Relaxed structures from a DFT study of an O vacancy holding one H in amorphous In-Ga oxide (In:Ga = 1:1)

They can include metastable forms and reference structures, such as a clean host or a free molecule. Learned potentials proposed many of the starting structures, and made any amorphous part.

A periodic cell (Ga36HIn36O107, charge +1), relaxed in r2SCAN:
180
Lattice="13.2056 0 0 0 13.2056 0 0 0 13.2056" pbc="T T T"
Ga 1.888 6.383 0.165
In 10.673 4.609 0.404
O 6.514 8.364 0.527
Ga 12.581 8.638 0.477
O 7.365 3.415 0.716
O 3.048 7.683 0.715
In 0.963 3.23 0.819
Ga 5.868 4.445 0.892
O 9.138 6.202 0.877
Ga 2.485 9.435 0.91
O 4.571 3.014 0.978
In 6.683 12.66 1.151
O 11.778 10.999 1.289
O 1.639 11.8 1.449
O 1.689 5.126 1.523
O 0.741 9.32 1.506
O 4.504 13.049 1.506
In 11.397 1.259 1.668
O 10.038 2.853 1.739
Ga 7.539 9.312 1.789
O 2.141 1.772 1.879
O 5.277 5.839 1.902
In 4.858 7.927 1.863
O 7.808 11.125 1.933
O 11.788 8.081 2.017
O 9.323 8.967 1.972
Ga 3.958 1.598 2.089
Ga 10.159 7.175 2.114
O 3.83 9.84 2.075
O 11.337 5.478 2.152
Ga 0.073 11.48 2.326
In 9.864 11.044 2.388
O 12.915 2.637 2.486
In 8.074 2.622 2.554
O 6.879 0.948 2.712
O 10.124 13.135 2.679
O 12.815 0.013 2.884
In 3.576 11.715 2.982
Ga 0.959 1.28 3.24
O 6.409 8.794 3.152
O 6.801 4.234 3.251
Ga 12.989 8.657 3.285
In 11.341 3.859 3.399
In 2.232 5.635 3.506
O 3.874 7.098 3.613
Ga 5.378 5.493 3.724
O 9.508 6.788 3.793
O 4.244 1.546 3.924
O 0.027 10.453 3.85
O 1.101 7.55 3.967
O 2.085 12.918 4.02
Ga 5.887 0.741 4.269
O 9.251 3.332 4.252
O 3.915 4.537 4.317
In 8.273 5.209 4.302
O 5.144 12.225 4.404
O 10.51 11.01 4.526
In 11.267 13.108 4.489
In 2.909 8.54 4.698
O 2.905 10.534 4.651
O 1.417 2.086 4.826
O 11.684 2.103 4.795
O 6.56 6.521 4.828
Ga 6.879 8.364 4.843
O 11.819 8.438 4.825
O 1.136 5.102 5.165
Ga 2.842 0.966 5.32
O 11.666 4.834 5.258
O 7.685 11.693 5.257
Ga 9.915 7.53 5.428
Ga 1.527 11.568 5.415
O 8.6 8.861 5.484
Ga 10.022 2.32 5.6
In 12.916 6.626 5.591
Ga 12.181 10.277 5.565
O 9.643 0.549 5.665
Ga 5.939 11.225 5.716
O 6.777 1.265 5.771
Ga 9.176 10.622 5.832
O 12.786 12.313 5.759
In 0.104 3.377 5.872
Ga 4.229 3.794 5.952
O 5.834 9.39 5.985
O 6.067 3.947 6.115
O 8.849 5.823 6.178
H 2.833 7.911 6.339
Ga 8.052 0.035 6.424
O 3.695 2.092 6.496
O 0.727 10.189 6.457
O 2.448 12.729 6.639
O 11 7.087 6.824
In 6.871 5.757 7.04
O 10.868 10.169 6.987
O 4.99 6.852 7.135
O 10.067 3.005 7.245
In 10.586 5.018 7.242
Ga 6.82 2.657 7.344
O 0.247 7.644 7.35
O 8.786 11.64 7.447
O 0.167 2.022 7.457
O 5.708 11.886 7.461
In 13.102 0.027 7.633
O 3.49 4.38 7.595
O 12.806 4.728 7.699
In 1.848 8.912 7.742
O 7.95 1.182 7.993
In 5.627 8.639 8.029
O 7.391 7.404 8.231
Ga 3.598 2.469 8.333
O 7.473 4.198 8.329
Ga 3.911 6.004 8.327
In 11.562 8.476 8.323
O 3.709 9.756 8.259
In 3.707 11.979 8.285
O 11.111 13.161 8.344
Ga 10.419 11.459 8.51
O 5.438 2.526 8.606
In 9.833 1.627 8.855
In 0.675 6.17 8.861
O 2.55 7.079 8.886
In 7.236 11.421 8.929
O 10.003 5.719 9.075
O 3.697 0.683 9.22
In 13.115 3.194 9.184
O 1.02 12.357 9.186
Ga 8.688 7.015 9.439
O 2.176 2.791 9.479
O 9.809 8.463 9.453
O 11.722 10.43 9.489
O 6.356 9.724 9.643
O 11.004 3.209 9.819
O 5.05 5.974 9.817
O 12.565 7.411 9.824
O 1.323 9.566 9.755
O 9.16 11.312 9.969
In 5.782 1.134 10.111
Ga 0.171 10.944 10.061
In 6.396 4.404 10.152
In 1.825 0.838 10.363
O 13.075 1.486 10.409
O 0.755 4.768 10.399
O 4.057 11.454 10.354
In 3.242 9.558 10.511
O 7.028 12.739 10.493
Ga 9.999 4.706 10.608
O 7.113 2.613 10.767
O 8.164 5.755 10.822
O 9.69 0.953 10.891
Ga 2.421 4.109 10.935
O 4.335 3.656 11.009
In 9.899 9.631 11.152
O 4.587 8.281 11.445
Ga 8.743 12.632 11.413
Ga 4.519 6.425 11.545
Ga 12.165 7.06 11.512
In 11.477 2.009 11.624
O 8.161 8.573 11.672
O 11.006 5.731 11.814
In 6.303 9.516 11.778
O 2.846 5.747 11.919
O 13.091 11.354 11.906
O 4.972 1.023 12.059
O 9.728 3.505 12.077
O 11.476 8.698 12.235
O 2.336 13.176 12.155
O 2.196 2.857 12.344
In 4.261 12.279 12.263
In 8.168 2.228 12.415
O 9.851 11.363 12.419
Ga 4.052 2.549 12.451
O 5.929 5.585 12.504
O 2.621 10.367 12.514
In 7.779 6.769 12.683
O 0.296 7.167 12.839
Ga 1.423 11.792 12.841
O 5.885 11.208 12.917
Ga 11.535 11.86 12.856
O 8.08 0.277 13.035
O 11.782 0.439 13.045
O 12.311 3.261 13.095

A periodic cell (Ga36HIn36O107, charge +1), relaxed in HSE06:
180
Lattice="13.2056 0 0 0 13.2056 0 0 0 13.2056" pbc="T T T"
Ga 1.882 6.383 0.18
In 10.664 4.606 0.397
O 6.495 8.366 0.548
Ga 12.574 8.606 0.48
O 7.351 3.434 0.745
O 3.062 7.672 0.713
In 0.95 3.24 0.827
Ga 5.847 4.455 0.868
O 9.142 6.233 0.855
Ga 2.491 9.423 0.895
O 4.571 3.008 0.973
In 6.682 12.666 1.135
O 11.768 11.007 1.287
O 1.608 11.774 1.418
O 1.68 5.13 1.543
O 0.748 9.27 1.502
O 4.515 13.051 1.524
In 11.388 1.261 1.659
O 10.023 2.833 1.712
Ga 7.53 9.315 1.8
O 2.142 1.787 1.884
O 5.31 5.822 1.945
In 4.856 7.918 1.894
O 7.813 11.129 1.896
O 11.781 8.069 2.026
O 9.311 8.971 2.025
O 3.853 9.856 2.019
Ga 3.957 1.59 2.092
O 11.297 5.457 2.147
Ga 10.147 7.166 2.119
Ga 0.06 11.497 2.322
In 9.857 11.05 2.391
O 12.905 2.63 2.472
In 8.08 2.639 2.57
O 6.898 0.953 2.703
O 10.144 13.127 2.669
O 12.816 0.021 2.882
In 3.605 11.693 2.977
Ga 0.962 1.273 3.23
O 6.415 8.792 3.17
O 6.881 4.236 3.329
Ga 13.012 8.667 3.26
In 11.354 3.849 3.391
In 2.27 5.618 3.514
O 3.828 7.119 3.602
Ga 5.458 5.442 3.753
O 9.556 6.793 3.836
O 0.025 10.455 3.83
O 4.255 1.523 3.923
O 1.06 7.527 4
O 2.104 12.893 4.002
O 9.317 3.326 4.233
Ga 5.902 0.716 4.254
O 3.956 4.561 4.349
In 8.344 5.212 4.372
O 5.167 12.196 4.388
O 10.517 11.035 4.518
In 11.27 13.124 4.476
O 2.91 10.491 4.607
In 2.867 8.511 4.725
O 1.411 2.052 4.819
O 11.713 2.098 4.793
O 6.594 6.523 4.846
O 11.837 8.487 4.819
Ga 6.918 8.355 4.852
O 11.716 4.832 5.237
O 1.178 5.073 5.165
Ga 2.859 0.957 5.303
Ga 10.108 7.758 5.288
O 7.701 11.722 5.253
O 8.649 8.902 5.441
Ga 1.586 11.56 5.405
O 9.655 0.568 5.646
Ga 10.058 2.333 5.608
In 12.955 6.585 5.6
Ga 12.211 10.339 5.565
Ga 5.97 11.224 5.715
O 6.756 1.242 5.769
Ga 9.183 10.665 5.824
O 12.78 12.319 5.758
In 0.121 3.362 5.865
Ga 4.218 3.803 5.989
O 5.906 9.394 6.008
O 6.048 3.927 6.16
O 8.781 5.574 6.283
Ga 8.065 0.068 6.413
H 2.829 7.888 6.359
O 0.757 10.195 6.427
O 3.635 2.116 6.496
O 2.526 12.697 6.603
O 10.938 7.097 6.771
O 10.877 10.174 6.968
In 6.853 5.725 7.081
In 10.584 5.03 7.219
O 4.991 6.85 7.167
O 10.191 2.987 7.256
O 0.214 7.653 7.334
Ga 6.799 2.66 7.388
O 8.785 11.654 7.444
O 0.182 2.025 7.457
O 5.727 11.867 7.46
In 13.053 0.046 7.62
O 3.505 4.375 7.639
O 12.812 4.741 7.688
In 1.827 8.915 7.746
O 8 1.24 7.956
In 5.638 8.638 8.027
O 7.389 7.397 8.224
O 3.7 9.747 8.249
Ga 3.577 2.432 8.34
Ga 3.904 6.007 8.35
In 11.517 8.453 8.304
In 3.747 11.967 8.27
O 11.092 13.156 8.344
O 7.373 4.191 8.424
Ga 10.408 11.454 8.508
O 5.411 2.407 8.594
In 9.86 1.642 8.853
In 0.658 6.177 8.853
O 2.52 7.078 8.856
In 7.24 11.413 8.927
O 9.994 5.697 9.069
O 3.641 0.643 9.214
In 13.119 3.2 9.175
O 0.945 12.359 9.157
Ga 8.686 6.991 9.415
O 2.174 2.768 9.499
O 9.802 8.437 9.482
O 11.699 10.408 9.466
O 6.36 9.723 9.64
O 1.317 9.583 9.738
O 11.022 3.215 9.839
O 12.544 7.409 9.806
O 5.02 5.989 9.851
Ga 0.137 10.937 10.04
O 9.153 11.308 9.961
In 5.768 1.141 10.156
In 6.38 4.449 10.244
In 1.792 0.804 10.329
O 4.063 11.437 10.343
O 13.068 1.502 10.403
O 0.767 4.767 10.365
O 7.046 12.768 10.448
In 3.228 9.566 10.493
Ga 10.024 4.711 10.61
O 8.16 5.801 10.842
O 9.694 0.974 10.878
O 7.025 2.641 10.868
Ga 2.411 4.103 10.939
O 4.314 3.661 11.023
In 9.885 9.635 11.155
O 4.57 8.309 11.44
Ga 8.744 12.656 11.392
Ga 12.159 7.071 11.5
In 11.485 2.014 11.625
Ga 4.485 6.458 11.564
O 8.148 8.645 11.742
O 11.027 5.725 11.814
In 6.279 9.535 11.781
O 2.829 5.752 11.93
O 13.064 11.355 11.883
O 4.905 1.007 12.054
O 9.712 3.521 12.071
O 2.303 13.143 12.116
O 11.474 8.698 12.235
In 4.225 12.267 12.241
In 8.166 2.254 12.448
O 2.18 2.885 12.371
O 9.855 11.385 12.387
Ga 4.024 2.55 12.455
O 5.913 5.616 12.511
O 2.591 10.346 12.494
In 7.774 6.814 12.687
O 0.289 7.154 12.832
Ga 1.397 11.765 12.818
O 5.865 11.237 12.889
Ga 11.527 11.867 12.854
O 8.053 0.294 13.006
O 11.766 0.444 13.043
O 12.303 3.263 13.097

A periodic cell (Ga36In36O108), relaxed in r2SCAN:
180
Lattice="13.2056 0 0 0 13.2056 0 0 0 13.2056" pbc="T T T"
Ga 1.86 6.402 0.114
In 10.554 4.558 0.419
O 6.464 8.363 0.494
Ga 12.56 8.744 0.51
O 7.288 3.501 0.723
O 3.064 7.636 0.725
In 0.948 3.2 0.761
Ga 5.778 4.465 0.755
O 9.095 6.236 0.861
Ga 2.515 9.391 0.875
O 4.52 3.003 0.958
In 6.67 12.681 1.079
O 9.725 2.6 1.198
O 11.81 11.023 1.295
O 1.683 5.098 1.425
O 1.642 11.863 1.422
O 0.77 9.373 1.491
O 4.513 13.029 1.501
In 11.358 1.406 1.648
Ga 7.542 9.336 1.7
O 9.343 9.027 1.84
O 2.149 1.771 1.866
O 5.348 5.775 1.924
In 4.91 7.877 1.86
O 7.8 11.154 1.885
Ga 10.143 7.237 2.049
O 3.849 9.801 2.05
Ga 3.968 1.565 2.076
O 11.251 5.467 2.119
O 11.799 8.122 2.056
In 9.856 11.095 2.34
Ga 0.106 11.548 2.333
In 8.085 2.653 2.526
O 12.924 2.677 2.469
O 6.897 0.96 2.648
O 10.152 13.193 2.647
O 12.817 0.072 2.915
In 3.654 11.652 2.971
O 6.482 8.78 3.109
Ga 0.974 1.306 3.221
Ga 13.074 8.705 3.256
O 6.918 4.181 3.416
In 2.354 5.601 3.356
In 11.97 4.308 3.622
O 3.973 7.037 3.589
O 1.177 7.506 3.731
Ga 5.515 5.423 3.755
O 9.467 6.972 3.751
O 0.147 10.497 3.85
O 4.287 1.502 3.907
O 9.585 3.382 3.946
O 2.151 12.809 3.991
Ga 5.956 0.72 4.222
In 8.502 5.225 4.213
O 3.955 4.517 4.293
O 5.216 12.2 4.367
O 10.571 11.06 4.463
In 11.267 13.119 4.451
O 0.808 4.839 4.58
In 2.991 8.439 4.67
O 3.062 10.427 4.709
O 1.54 1.983 4.813
O 6.696 6.52 4.811
Ga 7.077 8.357 4.776
O 11.944 2.554 4.927
O 11.986 8.543 4.887
O 11.551 5.714 5.201
Ga 10.303 7.693 5.236
O 7.787 11.787 5.197
Ga 2.952 0.856 5.282
O 8.771 8.951 5.318
Ga 1.649 11.479 5.37
Ga 10.176 2.574 5.515
O 9.763 0.783 5.575
In 0.196 6.72 5.605
Ga 12.245 10.379 5.583
O 6.816 1.271 5.724
Ga 6.059 11.224 5.669
O 12.783 12.355 5.729
Ga 9.24 10.674 5.802
Ga 4.212 3.756 5.938
O 6.008 9.388 5.931
In 0.426 3.269 6.013
O 6.013 3.917 6.156
O 8.78 5.169 6.191
O 2.228 7.335 6.194
Ga 8.182 0.155 6.345
O 3.697 2.049 6.48
O 0.764 10.226 6.467
O 2.529 12.658 6.598
In 6.897 5.709 6.97
O 10.408 7.335 6.997
O 10.894 10.306 6.968
In 10.657 5.205 7.141
O 4.984 6.842 7.075
O 10.403 3.094 7.224
Ga 6.841 2.705 7.375
O 5.735 11.842 7.411
O 8.823 11.769 7.404
O 3.376 4.37 7.512
O 13.172 7.684 7.465
O 0.461 1.921 7.561
O 13.007 4.724 7.561
In 13.153 13.17 7.614
In 1.792 8.799 7.691
O 8.081 1.321 7.9
In 5.66 8.619 7.938
O 7.429 7.392 8.085
Ga 3.821 6.027 8.207
O 3.683 9.679 8.167
In 3.751 11.912 8.245
O 11.167 0.019 8.313
Ga 3.604 2.403 8.313
O 7.42 4.218 8.406
In 11.428 8.526 8.36
Ga 10.435 11.546 8.497
O 5.436 2.465 8.596
In 9.941 1.743 8.79
In 0.6 6.227 8.944
In 7.262 11.427 8.865
O 2.508 7.068 8.978
O 10.051 5.719 9.052
O 3.68 0.622 9.192
In 13.18 3.187 9.172
O 1.023 12.306 9.184
Ga 8.708 7.01 9.308
O 2.241 2.794 9.501
O 9.725 8.5 9.55
O 11.682 10.463 9.503
O 6.419 9.691 9.562
O 4.97 5.931 9.729
O 1.276 9.515 9.72
O 11.129 3.258 9.823
O 12.455 7.426 9.894
O 9.165 11.365 9.934
Ga 0.156 10.908 10.057
In 5.807 1.185 10.167
In 6.415 4.463 10.221
In 1.83 0.808 10.316
O 4.09 11.349 10.299
O 13.106 1.485 10.418
O 0.748 4.75 10.394
In 3.197 9.484 10.423
O 7.034 12.765 10.404
Ga 10.105 4.761 10.579
O 9.739 0.999 10.823
O 8.123 5.903 10.767
O 7.061 2.66 10.921
Ga 2.443 4.114 10.918
O 4.343 3.663 11.061
In 9.882 9.713 11.187
Ga 8.749 12.706 11.341
Ga 4.475 6.44 11.438
O 4.575 8.287 11.384
In 11.494 2.008 11.612
Ga 12.112 7.125 11.595
In 6.267 9.552 11.7
O 9.693 3.592 11.943
O 2.812 5.771 11.869
O 11.007 5.758 11.881
O 8.166 8.765 11.852
O 13.085 11.324 11.902
O 4.917 0.972 12.056
O 2.326 13.13 12.101
In 4.225 12.22 12.191
O 2.166 2.837 12.308
O 11.428 8.757 12.3
Ga 4.013 2.503 12.442
O 5.888 5.642 12.432
O 9.885 11.472 12.393
In 8.244 2.288 12.533
O 2.618 10.336 12.486
In 7.774 6.849 12.634
Ga 1.417 11.763 12.829
O 8.021 0.284 12.932
O 0.293 7.259 12.858
O 5.857 11.207 12.88
Ga 11.565 11.921 12.866
O 11.878 0.477 13.079
O 12.247 3.246 13.132

A periodic cell (Ga36HIn36O107, net moment 1 μB), relaxed in r2SCAN:
180
Lattice="13.2056 0 0 0 13.2056 0 0 0 13.2056" pbc="T T T"
Ga 1.793 6.424 0.171
In 10.55 4.598 0.496
O 6.575 8.496 0.507
Ga 12.552 8.793 0.513
In 0.973 3.22 0.566
O 4.523 3.125 0.775
O 7.269 3.474 0.813
O 9.163 6.362 0.809
Ga 5.803 4.48 1.09
Ga 2.507 9.278 1.148
In 6.584 12.728 1.13
O 9.736 2.57 1.237
O 2.954 7.449 1.251
O 11.816 10.986 1.288
O 1.418 5.12 1.423
O 1.655 11.807 1.468
O 4.536 0.026 1.556
In 5.077 7.556 1.565
In 11.382 1.4 1.672
O 2.148 1.895 1.722
O 0.731 9.289 1.664
O 9.316 9.205 1.763
Ga 7.491 9.424 1.807
Ga 3.958 1.768 1.955
Ga 9.999 7.467 2.038
O 11.783 7.945 1.967
O 7.691 11.227 2.021
O 3.957 9.763 2.201
O 5.283 5.66 2.406
In 9.818 11.179 2.366
Ga 0.091 11.516 2.404
O 12.981 2.625 2.458
O 10.837 5.161 2.464
In 8.165 2.583 2.595
O 10.154 0.01 2.702
O 6.961 0.917 2.748
In 3.495 11.828 2.808
O 12.854 0.066 2.945
O 6.484 8.496 3.036
Ga 1.07 1.36 3.163
Ga 12.948 8.639 3.297
In 2.013 5.686 3.374
O 7.298 4.314 3.544
O 4.516 2.113 3.698
In 12.01 3.974 3.71
O 9.287 7.21 3.715
O 2.268 13.195 3.756
O 12.995 10.437 3.853
In 9.17 5.16 4.012
O 0.982 7.434 3.99
O 9.682 3.093 4.072
Ga 5.822 0.865 4.201
O 3.653 4.786 4.203
Ga 5.646 5.08 4.152
In 3.795 8.911 4.335
O 2.559 10.547 4.308
O 10.307 11.019 4.509
O 4.934 12.432 4.457
In 11.243 13.1 4.495
O 0.582 4.828 4.671
O 1.761 2.225 4.771
Ga 6.891 8.325 4.8
O 11.681 8.451 4.808
O 12.035 2.221 5.108
O 6.189 6.642 5.123
Ga 3.751 3.206 5.221
O 11.256 5.303 5.172
O 7.567 11.812 5.293
Ga 2.616 0.622 5.415
O 5.555 9.518 5.415
Ga 9.924 7.634 5.453
Ga 10.246 2.329 5.638
In 12.865 6.702 5.582
O 8.474 8.902 5.625
Ga 11.991 10.319 5.553
O 9.666 0.598 5.746
O 6.8 1.365 5.706
O 5.528 3.902 5.708
Ga 5.811 11.333 5.679
Ga 9.033 10.677 5.869
Ga 1.697 10.948 5.858
O 12.451 12.205 5.872
O 8.915 5.946 6.007
In 0.597 3.298 6.174
O 3.893 1.553 6.312
H 3.16 6.633 6.369
Ga 8.024 0.106 6.472
O 0.358 9.916 6.612
O 1.925 12.639 6.62
In 6.998 5.776 6.842
Ga 6.455 2.76 6.924
O 2.814 3.807 6.859
O 11.069 7.252 6.94
O 10.682 10.226 7.035
O 3.041 10.254 7.016
O 10.034 3.061 7.248
In 10.584 5.077 7.199
O 0.77 7.209 7.25
Ga 3.408 5.536 7.46
O 8.64 11.676 7.495
O 5.588 11.811 7.462
O 0.453 1.846 7.646
O 12.761 4.555 7.621
In 13.021 13.119 7.627
O 7.422 4.04 7.878
In 1.845 8.82 7.908
O 5.173 5.757 8.01
O 7.777 1.114 8.107
Ga 3.419 2.243 8.069
O 7.443 7.315 8.208
In 3.554 11.857 8.245
O 11.012 0.042 8.427
O 5.238 2.668 8.407
In 11.463 8.658 8.405
Ga 10.28 11.56 8.545
In 9.695 1.726 8.856
In 0.523 5.995 8.907
In 5.51 7.766 8.939
In 7.058 11.237 8.914
O 3.557 0.555 9.035
O 10.069 5.724 9.047
O 3.519 8.245 9.037
O 2.562 5.566 9.093
O 0.922 12.369 9.245
In 13.055 3.07 9.265
O 2.282 2.784 9.466
Ga 8.747 7.009 9.458
O 9.757 8.517 9.545
In 6.156 4.507 9.644
O 11.614 10.546 9.557
In 6.199 1.327 9.726
O 6.238 9.572 9.747
O 10.973 3.186 9.837
O 12.567 7.474 9.762
O 1.229 9.57 9.812
O 8.983 11.366 10.017
Ga 0.114 10.977 10.132
O 3.892 11.148 10.199
In 1.827 0.869 10.372
O 6.697 12.652 10.438
O 0.482 4.656 10.513
O 5.91 6.444 10.505
O 13.076 1.486 10.614
O 7.19 2.931 10.601
Ga 2.388 4.385 10.617
Ga 10.09 4.798 10.656
In 3.075 9.308 10.801
O 9.509 1.027 10.893
O 8.418 5.828 10.886
O 4.433 4.236 11.012
In 9.824 9.722 11.234
Ga 8.637 12.675 11.422
O 4.96 1.344 11.54
Ga 12.18 7.175 11.51
In 4.608 12.505 11.592
In 11.354 2.022 11.674
Ga 4.541 6.292 11.705
O 8.11 8.702 11.724
O 11.158 5.749 11.892
O 2.732 5.925 11.907
O 4.465 8.23 11.941
In 6.179 9.534 11.859
O 9.709 3.597 12.045
O 13.167 11.402 11.974
O 2.552 13.024 12.023
O 2.264 3.015 12.114
Ga 4.108 2.814 12.178
O 11.47 8.806 12.231
In 8.085 2.402 12.417
O 9.863 11.499 12.438
In 7.746 6.827 12.58
O 2.438 10.063 12.691
O 0.347 7.404 12.794
Ga 1.617 11.717 12.839
O 7.806 0.373 12.878
O 5.741 11.326 12.858
Ga 11.592 11.91 12.879
O 11.765 0.48 13.084
O 5.766 5.951 13.129
O 12.204 3.234 13.201

A periodic cell (Ga36HIn36O107, net moment 1 μB), relaxed in HSE06:
180
Lattice="13.2056 0 0 0 13.2056 0 0 0 13.2056" pbc="T T T"
Ga 1.84 6.426 0.172
In 10.564 4.594 0.511
O 6.54 8.508 0.518
Ga 12.581 8.714 0.503
In 0.974 3.244 0.571
O 4.549 3.096 0.739
O 7.282 3.467 0.811
O 9.184 6.377 0.824
Ga 5.808 4.463 1.056
Ga 2.516 9.301 1.138
In 6.586 12.748 1.12
O 3.004 7.485 1.209
O 9.755 2.575 1.268
O 11.79 11.04 1.323
O 1.457 5.135 1.431
O 1.633 11.795 1.461
O 4.544 0.04 1.558
In 5.099 7.51 1.578
O 0.734 9.258 1.643
In 11.378 1.393 1.696
O 2.145 1.929 1.728
O 9.291 9.214 1.807
Ga 7.468 9.44 1.807
Ga 3.954 1.777 1.949
O 11.775 7.949 1.974
O 7.688 11.241 1.994
Ga 9.99 7.486 2.058
O 3.939 9.82 2.2
O 5.291 5.619 2.393
In 9.807 11.182 2.383
Ga 0.073 11.538 2.413
O 12.964 2.631 2.462
O 10.834 5.136 2.478
In 8.172 2.595 2.598
O 10.161 0.004 2.722
O 6.968 0.934 2.747
In 3.49 11.855 2.804
O 12.855 0.079 2.979
O 6.477 8.489 3.035
Ga 1.064 1.382 3.161
Ga 12.949 8.639 3.295
In 1.984 5.663 3.4
O 7.312 4.315 3.552
O 2.289 0.027 3.733
O 4.517 2.116 3.688
In 11.999 3.973 3.729
O 9.299 7.194 3.731
O 12.998 10.431 3.846
In 9.173 5.156 4.027
O 0.962 7.411 3.98
O 9.667 3.097 4.098
Ga 5.65 5.066 4.147
Ga 5.824 0.873 4.196
O 3.638 4.786 4.191
In 3.816 8.96 4.292
O 2.573 10.575 4.319
O 4.959 12.432 4.442
O 10.299 11.007 4.514
In 11.221 13.081 4.508
O 0.564 4.819 4.687
O 1.742 2.233 4.777
Ga 6.887 8.315 4.799
O 11.686 8.446 4.817
O 12.03 2.252 5.123
O 6.205 6.625 5.12
Ga 3.724 3.205 5.21
O 11.259 5.318 5.187
O 7.587 11.813 5.309
Ga 2.592 0.629 5.41
O 5.561 9.529 5.388
Ga 9.926 7.62 5.464
In 12.863 6.71 5.586
O 8.471 8.889 5.624
Ga 11.993 10.306 5.558
O 6.787 1.346 5.727
Ga 10.246 2.335 5.652
O 5.499 3.889 5.682
Ga 5.832 11.34 5.666
O 9.671 0.606 5.754
Ga 9.038 10.66 5.881
Ga 1.696 10.952 5.86
O 12.412 12.195 5.884
O 8.917 5.936 6.019
In 0.579 3.293 6.188
O 3.873 1.555 6.297
H 3.151 6.619 6.342
Ga 8.038 0.104 6.488
O 0.366 9.913 6.597
O 1.879 12.649 6.589
Ga 6.405 2.763 6.895
O 2.806 3.796 6.86
In 7.004 5.785 6.851
O 11.066 7.249 6.953
O 10.684 10.206 7.043
O 3.025 10.273 7.03
In 10.593 5.075 7.207
O 0.783 7.212 7.239
O 10.044 3.063 7.263
Ga 3.401 5.53 7.445
O 8.644 11.65 7.504
O 5.61 11.784 7.457
O 12.761 4.556 7.633
In 13.013 13.12 7.614
O 0.411 1.852 7.66
O 7.369 4.027 7.855
In 1.838 8.828 7.904
O 5.165 5.757 7.99
O 7.831 1.085 8.131
Ga 3.403 2.224 8.067
O 7.43 7.307 8.22
In 3.6 11.839 8.233
O 11.014 0.022 8.427
O 5.234 2.609 8.404
In 11.422 8.64 8.424
Ga 10.278 11.547 8.552
In 9.739 1.712 8.859
In 0.536 5.997 8.887
In 7.072 11.227 8.922
O 3.46 0.523 8.976
O 10.016 5.684 9.044
In 5.505 7.759 8.962
O 3.528 8.271 9.011
O 2.563 5.567 9.081
O 0.848 12.365 9.25
In 13.058 3.079 9.286
O 2.284 2.77 9.478
Ga 8.731 6.991 9.465
In 6.094 4.476 9.608
O 9.741 8.495 9.582
O 11.596 10.515 9.569
In 6.277 1.335 9.725
O 12.56 7.455 9.746
O 1.234 9.575 9.809
O 6.274 9.559 9.755
O 10.98 3.183 9.859
O 8.989 11.365 10.025
Ga 0.092 10.96 10.139
O 3.917 11.149 10.183
In 1.795 0.833 10.335
O 6.699 12.653 10.417
O 0.496 4.673 10.494
O 5.915 6.399 10.476
O 13.083 1.51 10.636
O 7.179 2.96 10.614
Ga 2.393 4.387 10.611
Ga 10.089 4.803 10.677
In 3.084 9.325 10.778
O 9.521 1.038 10.896
O 8.456 5.887 10.943
O 4.422 4.222 10.993
In 9.842 9.723 11.246
Ga 8.665 12.681 11.423
O 4.934 1.34 11.471
Ga 12.193 7.15 11.496
In 4.606 12.515 11.568
In 11.366 2.036 11.693
Ga 4.568 6.304 11.697
O 8.126 8.771 11.817
O 11.175 5.734 11.899
O 2.767 5.935 11.904
O 4.498 8.242 11.861
In 6.185 9.559 11.863
O 13.16 11.408 11.978
O 2.544 13.008 11.988
Ga 4.094 2.798 12.149
O 2.264 3.059 12.135
O 9.712 3.6 12.065
O 11.494 8.782 12.23
In 8.089 2.414 12.411
O 9.889 11.508 12.42
In 7.779 6.873 12.614
O 2.443 10.066 12.673
O 0.362 7.354 12.785
O 5.739 11.354 12.836
Ga 1.614 11.715 12.831
O 7.797 0.388 12.857
Ga 11.601 11.926 12.9
O 11.753 0.499 13.102
O 5.788 5.962 13.125
O 12.22 3.26 13.198
